Relaxed point defects in CdZn3O4 (Pmn21)

Each is one defect in a periodic cell, named by the atoms that it adds and removes. Nearby atoms may have rearranged, and its site needn't be the most stable one. Unless it was free, the lattice is the bulk crystal's, which may come from another functional.

One interstitial O atom (Cd8O33Zn24, charge -2), relaxed in r2SCAN:
65
Lattice="6.6561 5.7577 -5.3383 6.6561 -5.7577 -5.3383 -6.6561 5.7577 -5.3383" pbc="T T T"
Zn 6.827 4.767 -13.455
Cd 3.455 4.85 -13.364
O 3.318 6.938 -12.664
O 5.214 3.802 -12.631
O 8.237 3.69 -12.505
Zn 1.674 4.031 -10.8
Cd 6.614 0.951 -10.692
Zn 9.991 1.009 -10.705
Zn 4.992 3.813 -10.678
Cd 0.008 6.905 -10.674
Zn 3.35 6.909 -10.691
Cd 0.118 0.883 -10.57
Zn 3.191 0.976 -10.563
Zn 8.352 3.8 -10.577
Zn 1.697 9.793 -10.549
O 3.381 4.96 -10.318
O 1.774 2.302 -10.062
O -0.004 4.786 -10.077
O -0.246 10.244 -10.08
O 4.832 1.98 -9.973
O 8.433 1.932 -9.949
O 6.653 4.564 -9.893
O 1.822 7.866 -9.933
O 1.781 -0.076 -9.162
Cd 3.368 -0.968 -8.063
Zn 1.683 1.763 -8.112
Zn -1.655 1.912 -8.075
Zn 0.086 4.721 -8.107
Cd 3.268 4.784 -8.113
Zn 6.654 -0.971 -8.046
Zn 4.974 1.929 -8.011
Zn 8.301 1.983 -7.989
Zn 1.678 7.698 -7.97
Zn 6.636 4.751 -7.918
Zn -1.65 7.719 -7.947
Cd -3.283 4.842 -7.778
O 6.651 0.946 -7.563
O 0.021 6.647 -7.58
O -0.093 0.921 -7.479
O 8.246 -1.882 -7.412
O -1.423 3.722 -7.439
O 5.037 3.775 -7.362
O 5.12 -1.964 -7.299
O 1.566 3.675 -7.35
O 3.356 6.848 -7.34
O -3.339 6.992 -7.26
O 3.394 1.147 -7.198
O 8.167 3.776 -7.237
Zn -1.479 3.724 -5.454
Zn 4.806 3.742 -5.406
Zn 1.674 3.757 -5.39
O -3.061 4.771 -5.351
Zn 4.999 -1.901 -5.301
Cd 0.018 0.85 -5.318
Zn 3.299 0.938 -5.27
O 3.249 4.848 -4.905
O 4.907 -3.781 -4.709
O 3.339 -0.962 -4.731
O 0.065 4.631 -4.669
O -1.713 1.983 -4.589
O 1.756 1.963 -4.601
O 4.807 1.959 -4.568
Zn -1.62 1.929 -2.619
Zn 1.664 1.987 -2.628
O 0.029 0.936 -2.163

O in place of one Cd atom (Cd7O33Zn24, charge +1, atomic moments summing to 0.9 μB), loosely relaxed in r2SCAN:
64
Lattice="6.6561 5.7577 -5.3383 6.6561 -5.7577 -5.3383 -6.6561 5.7577 -5.3383" pbc="T T T"
O 6.158 5.242 -15.214
Zn 6.641 4.872 -13.179
O 5.12 3.789 -12.672
O 8.192 3.802 -12.73
O 3.329 6.898 -12.673
Zn 1.976 9.446 -10.791
Cd 6.679 0.95 -10.663
Zn 9.948 0.919 -10.744
Zn 3.283 1.022 -10.691
Zn 1.644 3.734 -10.665
Zn 4.983 3.795 -10.693
Zn 8.352 3.817 -10.741
Zn 3.315 6.726 -10.695
O 3.312 4.806 -10.278
O 4.86 1.968 -9.988
O 8.525 1.997 -10.007
O 6.677 4.503 -10.005
O 0.002 4.592 -9.972
O 1.739 7.74 -9.992
O 1.842 1.989 -9.887
Cd 3.315 4.792 -8.058
Zn 6.658 -1.054 -8.034
Cd 9.954 -0.962 -7.998
Cd 3.376 -0.938 -7.996
Zn 1.645 1.907 -7.971
Zn 5.004 1.929 -8.025
Zn 8.319 1.924 -8.049
Zn 0.008 4.743 -8.001
Zn 6.653 4.728 -7.999
Zn -1.638 7.705 -8.008
Zn 1.642 7.698 -8.015
Zn -1.588 1.877 -7.839
O 6.669 0.898 -7.62
O 0.005 6.673 -7.559
O -1.572 3.762 -7.362
O 5.124 -2.041 -7.288
O 8.187 -2.004 -7.282
O 0.042 0.966 -7.309
O 3.356 1.133 -7.3
O 1.547 3.765 -7.31
O 5.108 3.763 -7.303
O 8.211 3.757 -7.311
O -3.3 6.894 -7.314
O 3.317 6.882 -7.339
Zn 5.068 -1.991 -5.355
Cd 6.645 0.897 -5.395
Zn -1.637 3.815 -5.379
Zn 1.627 3.758 -5.352
Zn 4.842 3.837 -5.386
Zn 3.386 1.003 -5.339
O 6.202 -4.967 -5.082
Cd 0.018 0.928 -5.058
O 3.405 -0.986 -4.952
O 3.233 4.815 -4.881
O -3.285 4.855 -4.889
O -1.865 2.018 -4.661
O -0.006 4.612 -4.662
O 5.053 -4.122 -4.588
O 1.89 1.985 -4.606
O 4.941 2.045 -4.647
Cd 3.32 -0.909 -2.734
Zn -1.652 1.898 -2.665
O 0.008 0.896 -2.609
Zn 1.658 1.92 -2.617
